Relaxed structures: amorphous C56Si30N14 at 2.681 g/cm³

A learned potential made each cell by melting and quenching, and DFT then relaxed it at 0 K.

A cell of the glass, at a fixed density (56 C, 14 N and 30 Si atoms), relaxed in r2SCAN+rVV10:
100
Lattice="10.1958 0 0 0 10.1958 0 0 0 10.1958" pbc="T T T"
Si 8.885 0.391 0.051
C 7.339 3.271 0.102
C 8.412 4.232 0.125
C 5.664 6.028 0.109
Si 7.372 8.547 0.248
Si 6.543 0.542 0.292
C 4.617 5.049 0.258
C 0.027 1.544 0.409
C 0.705 6.061 0.88
N 8.927 9.028 0.882
C 2.87 7.264 0.952
C 3.717 2.956 1.063
Si 3.279 0.185 1.347
C 6.627 3.039 1.262
C 4.382 4.2 1.318
C 8.617 5.009 1.354
C 4.32 1.758 1.486
C 0.052 2.179 1.537
Si 6.169 7.216 1.465
C 5.849 1.799 1.567
C 1.799 6.737 1.602
C 9.779 5.8 1.695
Si 4.208 8.308 1.762
C 6.52 4.15 2.155
C 7.613 4.989 2.349
C 5.199 4.441 2.501
Si 8.649 9 2.59
C 0.232 2.607 2.735
C 2.299 0.206 3.006
C 7.21 7.851 3.02
N 8.375 0.441 3.068
Si 6.91 1.408 3.065
C 1.671 6.727 3.079
Si 10.057 6.716 3.349
C 0.235 3.892 3.401
N 9.951 8.503 3.568
Si 1.496 1.662 3.71
C 1.625 4.213 3.695
C 2.166 5.448 3.66
C 4.368 8.594 3.677
Si 7.452 6.18 3.804
C 2.486 3.106 4.129
Si 1.128 9.386 4.129
Si 3.949 0.187 4.182
C 5.867 0.505 4.245
Si 4.699 4.628 4.205
Si 3.025 7.541 4.163
Si 6.111 8.788 4.229
C 3.323 5.793 4.45
N 7.908 2.56 4.464
N 9.007 5.974 4.541
Si 8.954 1.049 4.564
C 3.772 3.042 4.59
Si 9.135 4.196 4.664
C 6.094 5.592 4.924
N 0.474 0.776 5.02
N 2.108 8.552 5.25
Si 6.665 1.563 5.566
C 6.797 8.412 5.944
Si 3.854 1.677 6.027
C 8.085 0.496 6.114
C 5.667 6.208 6.084
Si 2.858 5.527 6.174
N 9.475 4.058 6.339
N 1.928 4.176 6.548
C 7.624 9.365 6.546
N 1.317 6.476 6.593
C 6.386 7.295 6.723
C 5.514 2.226 6.773
C 4.533 5.703 6.85
Si 1.762 8.069 6.873
Si 0.513 0.8 7
Si 0.542 5.018 7.061
C 8.861 1.138 7.306
Si 2.559 2.926 7.439
N 1.273 9.578 7.517
C 4.137 0.439 7.616
Si 8.569 3.273 7.594
Si 6.304 3.724 7.584
C 5.246 1.206 7.89
C 7.972 9.234 7.91
N 1.28 1.928 8.019
C 6.584 7.242 8.135
C 4.904 5.406 8.182
N 2.92 7.904 8.225
C 8.659 0.179 8.409
Si 2.853 9.627 8.486
C 7.404 8.221 8.69
C 0.108 5.083 8.84
C 5.849 6.256 8.931
C 6.055 1.487 9.035
C 3.113 3.691 9.034
C 6.691 2.721 9.108
C 9.177 4.286 9.127
C 3.9 4.927 9.184
Si 2.642 6.646 9.396
Si 1.594 1.597 9.687
C 0.912 5.875 9.693
N 2.41 0.096 10.016
C 2.816 2.902 10.117

A cell of the glass, at a fixed density (56 C, 14 N and 30 Si atoms), relaxed in r2SCAN+rVV10:
100
Lattice="10.1958 0 0 0 10.1958 0 0 0 10.1958" pbc="T T T"
Si 3.951 1.977 0.044
C 7.193 4.119 0.282
C 4.927 9.667 0.524
C 8.776 7.073 0.563
Si 4.545 7.775 0.581
C 7.903 1.706 0.699
C 1.405 9.987 0.707
C 3.859 0.271 0.818
Si 7.3 5.896 0.935
Si 0.524 3.249 0.963
C 7.394 3.1 1.202
C 8.57 8.462 1.236
C 4.172 3.279 1.317
Si 3.222 4.835 1.319
C 2.567 10.049 1.456
Si 9.886 9.755 1.579
N 1.616 4.285 1.708
C 8.884 1.186 1.875
C 9.91 2.261 2.184
C 4.125 7.237 2.333
C 4.719 2.885 2.412
C 7.183 3.385 2.604
C 3.822 5.961 2.718
C 7.411 5.911 2.807
C 2.608 9.866 2.954
Si 8.181 8.541 3.053
N 9.878 9.109 3.249
C 5.298 2.096 3.341
C 7.305 4.597 3.274
Si 1.169 4.204 3.423
C 10.127 2.857 3.471
Si 8.035 1.016 3.632
Si 3.578 8.395 3.625
N 7.125 9.765 3.643
C 6.727 2.399 3.655
C 7.516 7.003 3.689
C 3.204 0.774 3.758
C 4.611 0.957 3.755
C 0.693 5.888 3.842
Si 1.137 9.334 4.059
C 1.686 6.617 4.254
N 2.606 3.948 4.43
Si 3.255 5.512 4.512
N 2.092 7.892 4.47
Si 5.712 9.932 4.642
C 9.554 2.698 4.736
C 7.407 4.318 4.693
C 2.432 1.196 4.869
N 4.74 8.522 4.886
C 6.863 3.109 4.999
C 7.981 7.187 5.052
C 1.364 0.42 5.314
C 8.896 1.47 5.304
C 8.597 4.88 5.301
C 8.899 6.208 5.533
C 9.579 3.921 5.565
Si 2.669 2.793 5.698
C 7.921 8.407 5.858
N 3.987 5.914 6.051
Si 7.365 1.937 6.342
C 6.002 0.516 6.387
Si 0.241 1.288 6.45
C 10.009 6.508 6.377
Si 4.357 7.669 6.37
C 0.387 4.131 6.465
C 9.038 8.705 6.608
N 4.055 2.935 6.729
C 1.185 2.943 6.832
C 0.645 5.464 6.944
C 10.072 7.781 6.889
Si 6.689 9.089 7.127
Si 4.149 4.6 7.323
Si 4.581 1.313 7.43
N 5.732 7.639 7.378
C 3.126 8.756 7.384
C 1.676 5.828 7.8
C 3.102 10.062 7.833
N 7.792 2.639 7.919
N 5.638 4.802 8.121
N 8.052 6.095 8.234
Si 9.227 9.527 8.238
C 10.154 0.87 8.331
Si 6.404 6.355 8.389
Si 2.039 7.586 8.352
C 0.253 8.046 8.365
Si 1.582 3.307 8.611
C 2.567 4.895 8.559
C 7.437 9.567 8.807
Si 6.513 3.471 8.855
Si 1.681 0.493 9.121
C 5.389 1.908 9.077
Si 9.01 2.189 9.11
Si 9.285 6.762 9.096
N 2.399 2.079 9.488
N 0.047 3.406 9.541
C 3.072 5.661 9.819
C 3.122 7.034 9.756
Si 6.465 0.586 9.946
Si 7.402 8.246 10.079
C 6.092 6.988 10.167

A cell of the glass, at a fixed density (56 C, 14 N and 30 Si atoms), relaxed in r2SCAN+rVV10:
100
Lattice="10.1958 0 0 0 10.1958 0 0 0 10.1958" pbc="T T T"
Si 7.101 4.308 0.017
C 5.694 2.953 0.101
N 0.043 6.494 0.061
C 3.003 5.384 0.436
N 7.665 8.021 0.5
C 4.904 9.41 0.458
C 8.59 3.358 0.572
C 5.158 0.639 0.71
C 0.716 1.673 0.665
C 2.27 4.223 0.891
C 4.785 7.158 0.86
C 4.809 3.292 1.098
Si 0.397 10.027 1.085
C 1.818 8.669 1.242
C 4.003 6.024 1.252
Si 0.507 7.288 1.536
C 4.561 8.357 1.466
N 6.761 5.115 1.584
C 9.096 3.629 1.825
Si 8.707 8.656 1.765
C 4.075 2.387 1.903
C 4.657 1.135 2.012
Si 5.146 4.808 1.99
Si 0.472 2.669 2.226
C 2.057 3.772 2.317
C 2.45 8.889 2.592
C 3.097 2.833 2.822
Si 7.873 4.659 2.781
C 3.835 5.875 2.757
C 3.869 8.411 2.763
N 0.805 6.326 3.004
C 4.393 0.505 3.245
C 0.453 10.159 3.242
Si 2.164 5.269 3.355
N 8.118 8.721 3.418
C 4.216 7.097 3.462
C 4.734 9.371 3.491
C 1.818 9.623 3.546
C 0.225 1.419 3.597
N 8.193 6.038 3.739
N 7.172 3.471 3.951
C 2.977 2.24 4.074
C 3.464 0.927 4.199
Si 9.817 6.239 4.276
C 5.436 7.354 4.297
Si 7.274 7.401 4.271
C 5.549 8.885 4.412
Si 9.46 9.2 4.463
C 9.857 1.688 4.813
C 2.527 10.037 4.872
C 7.503 3 5
C 4.097 6.981 4.963
N 10.007 4.811 5.216
C 2.509 4.977 5.166
N 9.85 7.637 5.332
C 3.742 5.681 5.543
C 9.583 0.453 5.704
Si 2.872 3.111 5.67
Si 3.236 8.444 5.73
Si 9.658 3.256 5.849
N 7.41 7.978 5.949
Si 6.216 9.204 6.136
Si 1.25 0.437 6.289
C 7.873 2.822 6.354
Si 1.107 5.045 6.353
C 4.577 5.026 6.422
C 4.439 3.606 6.575
Si 8.771 7.388 6.832
C 1.79 2.172 6.859
C 4.565 8.92 6.946
Si 8.338 1.022 7.009
C 6.768 3.598 7.05
N 6.781 0.317 7.093
C 5.517 2.878 7.073
C 5.571 5.733 7.15
C 0.781 3.351 7.221
C 6.774 5.01 7.155
Si 1.921 7.706 7.444
N 0.827 6.299 7.485
C 7.929 5.771 7.665
C 1.455 9.526 7.832
C 4.161 9.987 7.856
Si 5.434 1.169 8
Si 4.963 7.309 8.006
Si 2.961 1.701 8.303
N 9.08 8.264 8.302
N 9.166 1.047 8.54
C 2.792 10.05 8.564
C 0.512 3.639 8.713
C 3.188 7.208 8.816
Si 10.042 9.669 8.856
C 7.871 5.68 9.027
Si 0.913 5.478 9.095
C 2.668 5.933 9.415
Si 9.647 2.337 9.624
Si 8.755 7.155 9.642
C 5.547 1.558 9.866
Si 1.851 2.892 9.919
Si 6.044 7.999 9.986
Si 3.117 8.817 9.97

A cell of the glass, at a fixed density (56 C, 14 N and 30 Si atoms), relaxed in r2SCAN+rVV10:
100
Lattice="10.1958 0 0 0 10.1958 0 0 0 10.1958" pbc="T T T"
Si 6.596 1.268 0.327
C 9.58 9.102 0.574
C 8.39 1.549 0.717
C 6.053 3.114 0.66
C 8.409 8.192 0.701
Si 4.48 9.034 0.792
N 2.951 9.855 0.781
Si 8.04 3.356 1.049
C 1.519 4.072 1.051
C 1.023 6.891 1.072
C 1.318 2.631 1.22
C 6.724 6.097 1.185
N 5.726 10.174 1.287
C 0.451 8.275 1.412
Si 4.881 6.045 1.501
Si 9.158 0.354 1.815
C 8.495 7.414 1.954
N 4.354 7.673 1.963
Si 1.767 9.508 1.968
Si 5.269 3.156 2.291
C 1.407 4.812 2.288
C 1.023 6.142 2.267
C 7.494 6.436 2.288
C 1.209 2.058 2.511
C 9.73 7.639 2.522
C 0.676 0.646 2.667
N 4.652 4.727 2.677
C 8.292 3.705 2.899
Si 6.145 0.094 2.958
N 7.891 10.186 3.038
C 0.259 6.704 3.373
C 5.689 1.858 3.479
N 2.411 9.021 3.515
C 1.544 4.259 3.588
Si 3.928 8.124 3.616
C 1.701 2.826 3.659
Si 7.495 5.118 3.752
C 8.829 2.949 3.869
N 5.267 9.196 4.16
Si 4.341 4.931 4.388
Si 1.105 9.939 4.363
Si 8.299 0.506 4.602
C 0.235 6.124 4.646
N 3.801 6.623 4.577
C 9.178 2.181 4.845
C 2.3 2.303 4.8
C 1.165 5.023 4.777
C 5.706 1.768 4.873
C 5.966 4.751 5.221
C 8.095 5.808 5.321
C 3.461 3.153 5.367
C 9.616 9.681 5.397
C 1.688 1.136 5.513
C 6.788 0.919 5.622
C 4.655 2.174 5.817
C 6.844 5.788 5.864
C 9.399 6.306 5.861
Si 5.685 9.661 5.872
C 1.658 4.772 6.121
Si 10.109 1.219 6.192
Si 3.254 6.955 6.176
C 2.345 8.444 6.372
C 2.746 3.908 6.456
Si 8.991 8.256 6.503
Si 2.604 0.015 6.668
C 4.307 0.783 6.663
Si 5.686 3.546 6.698
C 6.797 8.462 6.989
C 9.724 5.397 7.181
Si 6.181 6.692 7.28
C 0.856 4.962 7.372
N 4.443 6.575 7.369
Si 7.442 1.554 7.498
N 7.237 3.291 7.451
C 9.271 1.203 7.945
C 2.944 3.854 7.879
Si 1.449 8.227 7.919
N 9.891 8.395 7.957
C 4.398 3.424 8.244
Si 8.255 4.631 8.309
Si 4.498 1.437 8.448
N 1.647 10.031 8.365
C 1.791 4.43 8.528
Si 6.392 9.033 8.742
C 6.284 0.751 8.793
C 6.725 5.733 8.867
Si 10.012 9.864 8.893
Si 3.895 6.921 9.006
C 2.105 7.028 9.014
N 4.825 8.423 9.396
Si 5.367 4.38 9.534
Si 9.617 2.248 9.559
Si 2.457 0.739 9.671
C 8.941 3.931 9.78
C 7.465 7.943 9.917
C 1.575 4.835 10.016
C 6.994 6.597 10.037
N 4.31 5.644 10.145
C 1.489 6.275 10.104
C 1.105 1.823 10.187

A cell of the glass, at a fixed density (56 C, 14 N and 30 Si atoms), relaxed in r2SCAN+rVV10:
100
Lattice="10.1958 0 0 0 10.1958 0 0 0 10.1958" pbc="T T T"
Si 8.469 8.685 0.018
C 0.827 4.981 0.065
N 6.192 6.99 0.065
C 6.804 9.733 0.107
C 2.253 7.492 0.179
C 0.532 0.208 0.299
C 3.849 1.839 0.268
N 7.135 4.777 0.325
C 3.273 4.288 0.352
C 9.354 0.019 0.605
C 0.047 2.656 0.672
C 7.013 0.979 0.759
C 4.046 3.107 0.8
C 9.028 7.204 0.846
C 8.487 1.028 1.036
C 1.894 4.365 1.038
Si 0.537 6.652 0.965
Si 7.48 6.341 1.072
Si 3.665 8.012 1.337
Si 3.65 0.403 1.382
C 9.027 2.217 1.536
C 1.024 3.257 1.59
C 4.805 3.261 1.971
Si 5.968 1.794 2.224
C 2.235 5.128 2.425
C 3.688 5.456 2.559
C 4.81 0.45 2.671
C 4.667 4.436 2.703
C 1.287 6.378 2.67
C 8.61 2.665 2.857
C 0.68 3.419 2.898
C 7.059 6.26 2.924
C 3.99 6.832 2.923
C 7.213 2.59 3.375
C 1.68 4.209 3.548
C 9.685 3.112 3.641
C 8.07 6.176 3.727
Si 2.48 7.46 3.784
Si 5.554 6.85 3.894
Si 4.597 9.69 4.137
N 2.883 9.084 4.189
Si 0.521 5.982 4.324
C 8.953 9.314 4.281
C 10.128 9.698 4.279
N 5.864 8.448 4.399
C 6.661 3.23 4.499
Si 5.011 4.181 4.469
C 8.977 6.28 4.711
C 2.016 3.778 4.831
C 9.736 3.182 5.085
Si 1.599 9.841 5.106
N 5.242 5.78 5.24
N 1.762 6.777 5.214
Si 7.441 8.656 5.169
N 4.717 0.585 5.41
C 3.383 3.641 5.386
C 0.849 3.442 5.723
C 7.309 3.564 5.812
C 8.219 6.976 5.92
N 2.037 1.064 5.993
Si 3.616 1.788 5.961
C 8.669 3.044 5.978
N 7.095 9.809 6.373
N 1.208 9.025 6.565
C 3.283 4.458 6.659
Si 7.331 5.383 6.706
Si 1.787 7.48 6.817
Si 5.502 0.189 6.934
Si 4.475 5.8 6.871
C 1.046 3.63 7.093
Si 1.223 0.371 7.49
N 9.571 0.603 7.469
C 4.656 1.944 7.526
Si 6.095 3.182 7.504
C 2.204 4.364 7.456
Si 9.045 2.232 7.585
Si 9.149 6.925 7.662
Si 8.185 9.812 7.689
C 5.847 5.064 7.82
N 0.645 6.696 7.812
C 3.471 7.161 7.788
N 8.508 5.354 8.006
Si 4.216 8.869 8.175
C 0.346 3.07 8.337
N 8.597 8.345 8.467
C 2.779 10.002 8.629
C 7.534 2.661 8.668
Si 1.58 5.565 8.697
Si 3.257 1.597 8.806
C 1.299 1.954 8.784
C 6.983 0.262 8.948
C 3.004 6.528 9.282
Si 8.286 4.263 9.358
C 7.111 1.509 9.491
Si 5.73 5.455 9.619
C 10.066 3.837 9.777
C 3.846 5.352 9.893
C 0.741 1.528 10.078
Si 5.425 8.522 10.146
Si 1.971 9.329 10.098
